Relaxed structures: Fd-3m La2Hf2O7(110) on I-42d CuGaSe2(110)

1 cell of La2Hf2O7(110) on 2 of CuGaSe2(110), with [1-10] along [1-10]; the film is strained by +4.2% and +2.8% in the plane and −2.2% along its normal. The learned potential PET-MAD placed the film on the substrate, for up to three pairs of terminations. DFT then relaxed up to 6 Å on each side of the interface, with the rest of the substrate held and the rest of the film rigid, and the same atoms of each slab alone.

The strained slab of Fd-3m La2Hf2O7(110) alone (20 Hf, 20 La and 70 O atoms), relaxed in r2SCAN+rVV10:
110
Lattice="4.6083 6.4309 0 -8.9742 6.4309 0 0 0 32" pbc="T T F"
O 0.409 9.089 6.538
O -1.369 6.286 6.578
La -1.342 3.954 6.773
Hf 0.533 7.142 6.876
O 0.861 4.901 7.075
O 2.601 7.408 7.1
O -0.123 2.711 8.489
La -5.017 3.759 8.481
O -2.636 4.518 8.535
O -5.11 6.261 8.546
La -2.771 6.993 8.575
O -2.571 9.309 8.626
Hf -0.831 0.688 8.692
Hf 1.61 4.001 8.73
O -0.033 7.485 8.675
O 3.349 5.087 8.77
O -8.144 6.535 9.802
O -6.337 9.051 9.839
La -3.881 10.341 10.132
O 0.721 4.91 10.206
Hf -6.074 6.946 10.213
O 2.656 7.635 10.2
La -1.782 3.847 10.534
Hf 0.542 7.079 10.576
O -6.044 4.92 10.78
O -1.434 6.537 10.788
O -4.124 7.529 10.769
O 0.427 9.13 10.782
O -6.864 7.523 12.213
O -4.981 11.04 12.228
La -0.519 0.566 12.332
O -0.486 2.946 12.312
La 1.775 3.704 12.317
Hf -5.138 3.823 12.281
O -3.224 4.907 12.275
O 1.394 6.489 12.305
Hf -2.808 7.068 12.287
O -2.268 9.091 12.356
O -5.986 4.922 13.796
O -1.425 6.515 13.798
O -4.121 7.526 13.799
O 0.439 9.123 13.798
La -1.683 3.805 14.13
Hf -6.166 7.021 14.134
Hf 0.622 7.023 14.131
La -3.866 10.236 14.132
O 0.806 4.92 14.467
O -8.214 6.52 14.47
O 2.671 7.526 14.468
O -6.351 9.122 14.47
Hf -0.59 0.591 15.989
O -0.14 2.703 15.993
La -5.077 3.804 15.989
Hf 1.712 3.808 15.988
O -2.833 4.632 15.988
O -5.443 6.499 15.988
La -2.772 7.021 15.988
O -0.1 7.542 15.989
O -2.711 9.412 15.989
O -5.407 11.342 15.987
O 0.806 4.922 17.509
O -8.216 6.515 17.51
O 2.671 7.526 17.511
O -6.352 9.123 17.51
La -1.683 3.805 17.844
Hf -6.169 7.023 17.843
Hf 0.626 7.021 17.846
La -3.866 10.236 17.843
O -5.985 4.92 18.179
O -1.423 6.52 18.182
O -4.12 7.526 18.18
O 0.44 9.122 18.182
La -0.589 0.59 19.7
O -0.528 2.981 19.701
Hf -5.079 3.808 19.7
La 1.714 3.804 19.701
O -3.224 4.911 19.699
O 1.348 6.499 19.7
Hf -2.773 7.022 19.701
O -6.891 7.542 19.701
O -2.323 9.134 19.705
O -5.016 11.062 19.7
O -6.001 4.93 21.184
O -1.427 6.498 21.198
O -4.114 7.493 21.206
O 0.462 9.131 21.201
Hf 0.528 7.082 21.449
La -1.809 3.852 21.471
Hf -6.096 6.955 21.708
O 0.736 4.918 21.802
O 2.651 7.624 21.802
La -3.843 10.307 21.76
O -8.167 6.539 22.102
O -6.337 9.065 22.092
O 3.379 5.071 23.23
Hf -0.822 0.673 23.308
Hf 1.635 3.993 23.267
O -0.065 7.506 23.325
O -2.575 9.312 23.32
O -5.156 6.299 23.428
La -2.836 7.011 23.42
O -0.08 2.683 23.521
La -5.049 3.787 23.542
O -2.635 4.525 23.466
O 0.849 4.918 24.897
O 2.576 7.399 24.878
Hf 0.516 7.15 25.121
La -1.323 3.986 25.22
O -1.384 6.283 25.427
O 0.365 9.102 25.465
